Relaxed surfaces of In2BP3O12 (P63/m)

Miller indices refer to the conventional cell with roughly a = 8.2 Å, c = 7.7 Å. A slab's termination, or an adsorbate's site, needn't be the most stable one. Unless it was free, the lattice is the bulk crystal's, which may come from another functional.

A (0001) slab (4 B, 8 In, 48 O and 12 P atoms), relaxed in r2SCAN with the first 36 atoms held:
72
Lattice="8.2058 0 0 -4.1029 7.1064 0 0 0 30.6381" pbc="T T F"
In 0 4.738 11.767
O 2.807 1.095 12.094
O 5.853 1.884 12.094
O 3.648 4.127 12.094
B 0 0 13.369
P 2.702 0.296 13.369
O -0.268 1.334 13.369
P 6.598 2.192 13.369
O -1.084 3.646 13.369
O 1.487 4.345 13.369
P 3.008 4.618 13.369
O -0.403 6.222 13.369
O 3.081 6.207 13.369
O -2.813 6.672 13.369
O 2.807 1.095 14.644
O 5.853 1.884 14.644
O 3.648 4.127 14.644
In 0 4.738 14.971
In 4.103 2.369 15.668
O 0.455 2.979 15.994
O -1.75 5.223 15.994
O 1.295 6.011 15.994
B 0 0 17.269
O 6.916 0.435 17.269
O 1.021 0.9 17.269
O 4.506 0.884 17.269
P 1.095 2.488 17.269
O 2.616 2.762 17.269
O 5.187 3.46 17.269
P -2.495 4.914 17.269
O 4.371 5.772 17.269
P 1.401 6.81 17.269
O 0.455 2.979 18.544
O -1.75 5.223 18.544
O 1.295 6.011 18.544
In 4.103 2.369 18.871
O 0.642 2.838 8.033
O -1.966 5.132 8.033
O 1.325 6.243 8.033
In 0 4.738 8.248
B 0 0 9.519
O 6.931 0.472 9.525
O 1.046 0.868 9.525
P 1.134 2.446 9.46
P -2.552 4.902 9.46
O 4.331 5.766 9.525
P 1.418 6.865 9.46
O 4.466 0.784 9.655
O 2.549 2.847 9.655
O 5.294 3.475 9.655
O 0.153 3.081 10.451
O -1.511 5.434 10.451
O 1.358 5.698 10.451
In 4.103 2.369 10.992
In 0 4.738 19.646
O 2.745 1.409 20.187
O 5.614 1.673 20.187
O 3.95 4.025 20.187
O -1.191 3.631 20.983
O 1.554 4.26 20.983
O -0.363 6.322 20.983
B 0 0 21.119
O -0.229 1.34 21.113
O 3.056 6.238 21.113
O -2.828 6.634 21.113
P 2.685 0.241 21.178
P 6.655 2.205 21.178
P 2.969 4.661 21.178
In 4.103 2.369 22.39
O 2.778 0.863 22.605
O 6.069 1.974 22.605
O 3.461 4.269 22.605

A (10-12) slab (6 B, 12 In, 72 O and 18 P atoms), relaxed in r2SCAN:
108
Lattice="8.2058 0 0 0 16.2128 0 0 0 26.28" pbc="T T F"
O 4.894 14.588 7.114
O 5.928 6.016 7.869
O 7.554 8.043 7.916
O 2.759 4.786 7.951
P 4.926 15.216 8.425
O 3.762 0.075 8.653
P 6.792 6.89 8.652
O 0.901 11.333 8.927
O 6.178 15.992 8.904
In 7.861 9.694 9.03
O 2.555 13.165 9.338
O 0.144 13.709 9.341
P 2.761 4.878 9.402
O 8.005 6.074 9.362
O 6.191 10.801 9.471
In 4.181 1.775 9.572
O 4.728 14.082 9.594
P 1.123 12.614 9.74
B 0.07 4.833 9.826
O 6.107 7.664 9.848
B 3.849 13.065 9.769
O 1.352 4.414 10.047
In 7.91 15.624 9.996
O 7.973 1.539 10.12
O 3.727 3.775 10.072
O 3.071 6.198 10.135
O 7.26 3.96 10.194
O 4.217 11.918 10.462
O 0.555 8.681 10.588
In 4.27 7.74 10.682
P 5.519 11.099 10.8
P 7.221 2.565 10.927
O 5.686 2.239 10.986
O 1.607 15.735 10.991
O 1.156 12.348 11.243
O 2.985 1.623 11.373
O 5.06 9.772 11.449
O 6.721 15.284 11.662
O 2.734 8.916 11.768
O 6.362 11.872 11.791
P 1.205 8.765 11.935
P 2.375 0.336 11.998
In 4.118 3.393 12.222
O 5.405 5.043 12.255
O 7.702 2.742 12.354
O 3.704 15.756 12.385
O 1.123 7.36 12.672
O 4.643 7.365 12.748
O 7.037 6.857 12.777
In 8.17 11.795 12.847
O 0.629 9.805 12.862
O 2.457 4.367 13.003
B 0.116 6.566 13.119
P 6.681 15.005 13.126
P 5.627 6.237 13.154
B 3.986 14.677 13.161
O 1.646 0.662 13.277
In 4.138 9.447 13.433
O 3.474 11.437 13.417
O 7.665 13.877 13.531
O 5.271 14.385 13.502
O 2.98 13.882 13.608
O 4.607 2.288 13.925
O 0.399 5.486 13.895
O 6.904 16.2 14.025
In 8.191 1.637 14.058
P 1.728 4.694 14.282
P 2.898 12.477 14.345
O 5.946 9.37 14.489
O 1.368 12.327 14.512
O 5.587 5.958 14.618
O 7.249 11.47 14.831
O 1.118 3.407 14.907
O 2.947 8.895 15.037
O 6.623 2.791 15.294
O 2.496 5.507 15.288
P 5.088 2.464 15.353
P 6.789 10.144 15.48
In 8.039 13.502 15.598
O 3.548 12.561 15.692
O 8.092 9.324 15.818
O 5.048 1.07 16.086
O 1.032 15.045 16.145
O 2.751 0.615 16.233
O 0.376 1.255 16.208
O 4.336 3.49 16.16
In 4.399 5.618 16.284
O 6.202 13.579 16.431
B 4.032 0.196 16.454
B 0.254 8.177 16.511
P 2.98 8.629 16.54
In 8.128 3.255 16.708
O 7.58 7.161 16.686
O 6.118 10.441 16.809
P 1.342 0.151 16.878
O 3.959 7.534 16.939
O 1.548 8.077 16.942
O 4.304 15.169 16.918
In 4.447 11.549 17.25
O 6.131 5.25 17.376
O 3.202 9.909 17.353
O 0.341 4.955 17.627
P 5.517 14.353 17.628
P 7.383 6.026 17.855
O 1.344 0.244 18.329
O 4.754 13.2 18.364
O 6.381 15.226 18.411
O 7.415 6.655 19.166
